Relaxed surfaces of CaSn (Cmcm)

Miller indices refer to the conventional cell with roughly a = 4.8 Å, b = 11.4 Å, c = 4.3 Å. A slab's termination, or an adsorbate's site, needn't be the most stable one. Unless it was free, the lattice is the bulk crystal's, which may come from another functional.

A (010) slab (6 Ca and 6 Sn atoms), relaxed in PBEsol:
12
Lattice="4.3239 0 0 0 4.7344 0 0 0 29.567" pbc="T T F"
Ca 1.081 0 7.641
Sn 3.243 2.367 8.009
Sn 1.081 2.367 10.001
Ca 3.243 0 10.609
Ca 1.081 2.367 13.243
Sn 3.243 0 13.805
Sn 1.081 0 15.762
Ca 3.243 2.367 16.324
Ca 1.081 0 18.958
Sn 3.243 2.367 19.566
Sn 1.081 2.367 21.558
Ca 3.243 0 21.926

A (111) slab (10 Ca and 10 Sn atoms), relaxed in PBEsol:
20
Lattice="6.2011 0 0 1.8073 6.1517 0 0 0 28.3368" pbc="T T F"
Sn 6.142 0.187 7.547
Ca 1.405 3.163 7.703
Ca 4.796 5.678 8.316
Sn 4.487 2.388 8.432
Sn 6.138 3.441 10.594
Ca 5.825 0.213 10.75
Ca 2.978 2.618 11.404
Sn 4.435 5.548 11.598
Sn 4.392 0.377 13.682
Ca 5.807 3.292 13.827
Ca 2.98 5.679 14.51
Sn 2.588 2.441 14.655
Sn 4.352 3.422 16.739
Ca 4.002 0.2 16.933
Ca 1.156 2.606 17.587
Sn 2.649 5.529 17.743
Sn 2.493 0.43 19.904
Ca 3.992 3.292 20.021
Ca 7.382 5.807 20.634
Sn 0.838 2.631 20.79

A (101) slab (14 Ca and 14 Sn atoms), relaxed in PBEsol:
28
Lattice="6.4117 0 0 0 11.463 0 0 0 24.5982" pbc="T T F"
Sn 0.76 0.926 7.533
Sn 3.966 4.805 7.533
Ca 4.03 1.612 7.562
Ca 0.824 4.119 7.562
Sn 5.611 6.666 9.003
Ca 2.43 7.246 9.049
Ca 5.635 9.948 9.049
Sn 2.405 10.529 9.003
Sn 3.886 0.896 10.724
Ca 0.695 1.553 10.688
Ca 3.9 4.179 10.688
Sn 0.68 4.836 10.724
Sn 2.187 6.719 12.299
Ca 5.393 7.28 12.299
Ca 2.187 9.914 12.299
Sn 5.393 10.475 12.299
Sn 0.488 0.896 13.874
Ca 3.679 1.553 13.91
Ca 0.473 4.179 13.91
Sn 3.694 4.836 13.874
Ca 1.944 7.246 15.549
Ca 5.15 9.948 15.549
Sn 5.175 6.666 15.595
Sn 1.969 10.529 15.595
Ca 0.344 1.612 17.036
Ca 3.55 4.119 17.036
Sn 3.613 0.926 17.065
Sn 0.407 4.805 17.065
